Relaxed structures: I41md TaAs(001) on Fm-3m YSe(100)

13 cells of TaAs(001) on 9 of YSe(100), with [320] along [011]; the film is strained by −1.7% and −1.7% in the plane and +1.7% along its normal. The learned potential PET-MAD placed the film on the substrate, for up to three pairs of terminations. DFT then relaxed up to 6 Å on each side of the interface, with the rest of the substrate held and the rest of the film rigid, and the same atoms of each slab alone.

The interface (52 As, 45 Se, 52 Ta and 45 Y atoms), relaxed in r2SCAN+rVV10:
194
Lattice="12.1796 0 0 0 12.1796 0 0 0 38.4" pbc="T T F"
Se 2.03 2.028 7.204
Se 6.09 2.028 7.204
Se 10.15 2.028 7.204
Se 2.03 6.088 7.204
Se 6.09 6.088 7.204
Se 10.15 6.088 7.204
Se 2.03 10.147 7.204
Se 6.09 10.147 7.204
Se 10.15 10.147 7.204
Y 0 4.057 7.601
Y 4.059 4.057 7.601
Y 8.119 4.057 7.601
Y 0 8.117 7.601
Y 4.059 8.117 7.601
Y 8.119 8.117 7.601
Y 0 12.177 7.601
Y 4.059 12.177 7.601
Y 8.119 12.177 7.601
Y 2.03 2.024 10.178
Y 6.09 2.024 10.178
Y 10.15 2.024 10.178
Y 2.03 6.083 10.178
Y 6.09 6.083 10.178
Y 10.15 6.083 10.178
Y 2.03 10.143 10.178
Y 6.09 10.143 10.178
Y 10.15 10.143 10.178
Se -0.001 4.055 10.324
Se 4.059 4.055 10.324
Se 8.119 4.055 10.324
Se -0.001 8.115 10.324
Se 4.059 8.115 10.324
Se 8.119 8.115 10.324
Se -0.001 12.175 10.324
Se 4.059 12.175 10.324
Se 8.119 12.175 10.324
Y 0 0 13.115
Y 4.06 0 13.115
Y 8.12 0 13.115
Se 2.03 2.03 13.115
Se 6.09 2.03 13.115
Se 10.15 2.03 13.115
Y 0 4.06 13.115
Y 4.06 4.06 13.115
Y 8.12 4.06 13.115
Se 2.03 6.09 13.115
Se 6.09 6.09 13.115
Se 10.15 6.09 13.115
Y 0 8.12 13.115
Y 4.06 8.12 13.115
Y 8.12 8.12 13.115
Se 2.03 10.15 13.115
Se 6.09 10.15 13.115
Se 10.15 10.15 13.115
Se 4.05 0.002 15.903
Se 8.137 0.002 15.902
Se 0.011 4.042 15.921
Se 12.177 8.141 15.922
Se 0.004 0.002 15.998
Y 2.046 2.034 15.999
Y 10.137 2.04 16.004
Se 4.055 4.079 15.987
Se 8.107 4.061 15.971
Y 6.093 6.091 16.036
Se 4.08 8.123 15.972
Se 8.133 8.103 15.986
Y 2.051 10.143 16.006
Y 10.14 10.148 15.999
Y 6.078 1.995 16.12
Y 6.11 10.188 16.12
Y 1.999 6.113 16.154
Y 10.19 6.069 16.154
Y 8.072 0.053 18.702
Y 4.123 12.135 18.703
Se 1.992 2.043 18.792
Se 10.16 1.995 18.798
Y 0.034 4.136 18.751
Se 6.094 6.093 18.755
Y 12.158 8.049 18.752
Se 10.2 10.142 18.791
Se 2.033 10.193 18.8
Y 0.006 0.003 18.912
Y 4.057 4.008 18.892
Y 8.166 4.039 18.861
Y 4.029 8.152 18.864
Y 8.135 8.175 18.89
Se 6.035 2.083 19.158
Se 10.071 6.038 19.161
Se 2.124 6.15 19.159
Se 6.163 10.106 19.159
Ta 9.4 1.815 21.318
Ta 1.823 2.732 21.335
Ta 10.381 9.464 21.335
Ta 2.803 10.381 21.32
Ta 6.533 3.719 21.43
Ta 3.73 5.699 21.421
Ta 8.475 6.496 21.424
Ta 5.671 8.477 21.43
Ta 4.771 0.968 21.492
Ta 11.227 4.818 21.499
Ta 0.977 7.378 21.499
Ta 7.431 11.226 21.494
Ta 0.012 0.008 21.783
As 2.432 0.487 22.347
As 11.671 2.432 22.32
As 4.151 3.317 22.279
As 8.898 4.146 22.296
As 6.102 6.098 22.309
As 3.306 8.049 22.295
As 8.054 8.879 22.28
As 0.533 9.764 22.321
As 9.771 11.709 22.346
As 7.109 1.408 22.372
As 1.436 5.05 22.362
As 10.768 7.146 22.362
As 5.093 10.787 22.373
Ta 6.102 0.008 24.333
Ta 10.794 0.945 24.318
Ta 3.309 1.896 24.324
Ta 7.987 2.824 24.325
Ta 0.47 3.747 24.337
Ta 5.154 4.685 24.292
Ta 9.841 5.62 24.288
Ta 2.363 6.575 24.288
Ta 7.05 7.511 24.292
Ta 11.734 8.449 24.338
Ta 4.217 9.371 24.325
Ta 8.896 10.3 24.324
Ta 1.41 11.251 24.319
As 8.448 0.473 25.331
As 0.957 1.411 25.33
As 5.638 2.357 25.324
As 10.316 3.292 25.329
As 2.825 4.235 25.326
As 7.502 5.169 25.313
As 0.012 6.098 25.319
As 4.702 7.026 25.313
As 9.379 7.961 25.326
As 1.889 8.904 25.33
As 6.566 9.838 25.324
As 11.248 10.785 25.33
As 3.756 11.723 25.331
Ta 2.355 0.476 27.29
Ta 7.039 1.413 27.29
Ta 11.724 2.35 27.29
Ta 4.229 3.287 27.29
Ta 8.913 4.224 27.29
Ta 1.418 5.161 27.29
Ta 6.102 6.098 27.29
Ta 10.787 7.035 27.29
Ta 3.292 7.971 27.29
Ta 7.976 8.908 27.29
Ta 0.481 9.845 27.29
Ta 5.165 10.782 27.29
Ta 9.85 11.719 27.29
As 0.012 0.008 28.302
As 4.697 0.945 28.302
As 9.381 1.882 28.302
As 1.886 2.819 28.302
As 6.571 3.756 28.302
As 11.255 4.693 28.302
As 3.76 5.63 28.302
As 8.444 6.567 28.302
As 0.949 7.504 28.302
As 5.634 8.441 28.302
As 10.318 9.377 28.302
As 2.823 10.314 28.302
As 7.508 11.251 28.302
Ta 8.443 0.478 30.316
Ta 0.948 1.415 30.316
Ta 5.633 2.352 30.316
Ta 10.317 3.289 30.316
Ta 2.822 4.226 30.316
Ta 7.506 5.163 30.316
Ta 0.011 6.1 30.316
Ta 4.696 7.037 30.316
Ta 9.38 7.973 30.316
Ta 1.885 8.91 30.316
Ta 6.569 9.847 30.316
Ta 11.254 10.784 30.316
Ta 3.759 11.721 30.316
As 6.099 0.009 31.295
As 10.783 0.946 31.295
As 3.288 1.883 31.295
As 7.973 2.82 31.295
As 0.477 3.757 31.295
As 5.162 4.694 31.295
As 9.846 5.631 31.295
As 2.351 6.568 31.295
As 7.036 7.505 31.295
As 11.72 8.441 31.295
As 4.225 9.378 31.295
As 8.909 10.315 31.295
As 1.414 11.252 31.295

The strained slab of I41md TaAs(001) alone (52 As and 52 Ta atoms), relaxed in r2SCAN+rVV10:
104
Lattice="12.1796 0 0 0 12.1796 0 0 0 23.04" pbc="T T F"
Ta 0.015 0.007 6.524
Ta 4.7 0.944 6.524
Ta 9.384 1.881 6.524
Ta 1.889 2.817 6.524
Ta 6.573 3.754 6.524
Ta 11.258 4.691 6.524
Ta 3.763 5.628 6.524
Ta 8.447 6.565 6.524
Ta 0.952 7.502 6.524
Ta 5.636 8.439 6.524
Ta 10.321 9.376 6.524
Ta 2.826 10.313 6.524
Ta 7.51 11.249 6.524
As 2.357 0.475 7.38
As 7.042 1.412 7.38
As 11.726 2.349 7.381
As 4.231 3.286 7.381
As 8.916 4.223 7.381
As 1.421 5.16 7.381
As 6.105 6.097 7.381
As 10.79 7.034 7.38
As 3.294 7.971 7.38
As 7.979 8.907 7.38
As 0.484 9.844 7.38
As 5.168 10.781 7.38
As 9.853 11.718 7.38
Ta 6.104 0.007 9.367
Ta 10.789 0.944 9.367
Ta 3.294 1.881 9.367
Ta 7.978 2.818 9.367
Ta 0.483 3.755 9.367
Ta 5.168 4.692 9.367
Ta 9.852 5.629 9.367
Ta 2.357 6.566 9.367
Ta 7.041 7.502 9.367
Ta 11.726 8.439 9.367
Ta 4.231 9.376 9.367
Ta 8.915 10.313 9.367
Ta 1.42 11.25 9.367
As 8.447 0.475 10.373
As 0.952 1.412 10.373
As 5.636 2.349 10.373
As 10.32 3.286 10.373
As 2.825 4.223 10.373
As 7.51 5.16 10.373
As 0.015 6.097 10.373
As 4.699 7.034 10.373
As 9.384 7.971 10.373
As 1.888 8.908 10.373
As 6.573 9.845 10.373
As 11.257 10.781 10.373
As 3.762 11.718 10.373
Ta 2.357 0.475 12.33
Ta 7.041 1.412 12.33
Ta 11.726 2.349 12.33
Ta 4.23 3.286 12.33
Ta 8.915 4.223 12.33
Ta 1.42 5.16 12.33
Ta 6.104 6.096 12.33
Ta 10.789 7.033 12.33
Ta 3.293 7.97 12.33
Ta 7.978 8.907 12.33
Ta 0.483 9.844 12.33
Ta 5.167 10.781 12.33
Ta 9.852 11.718 12.33
As 0.014 0.007 13.341
As 4.699 0.944 13.341
As 9.383 1.881 13.341
As 1.888 2.818 13.341
As 6.572 3.755 13.341
As 11.257 4.692 13.341
As 3.762 5.629 13.341
As 8.446 6.566 13.341
As 0.951 7.502 13.341
As 5.636 8.439 13.341
As 10.32 9.376 13.341
As 2.825 10.313 13.341
As 7.509 11.25 13.341
Ta 8.445 0.477 15.355
Ta 0.95 1.414 15.355
Ta 5.635 2.351 15.355
Ta 10.319 3.288 15.355
Ta 2.824 4.225 15.355
Ta 7.508 5.162 15.355
Ta 0.013 6.098 15.355
Ta 4.698 7.035 15.355
Ta 9.382 7.972 15.355
Ta 1.887 8.909 15.355
Ta 6.571 9.846 15.355
Ta 11.256 10.783 15.355
Ta 3.761 11.72 15.355
As 6.101 0.008 16.335
As 10.785 0.945 16.335
As 3.29 1.882 16.335
As 7.975 2.819 16.335
As 0.479 3.756 16.335
As 5.164 4.693 16.335
As 9.848 5.63 16.335
As 2.353 6.566 16.335
As 7.038 7.503 16.335
As 11.722 8.44 16.335
As 4.227 9.377 16.335
As 8.911 10.314 16.335
As 1.416 11.251 16.335
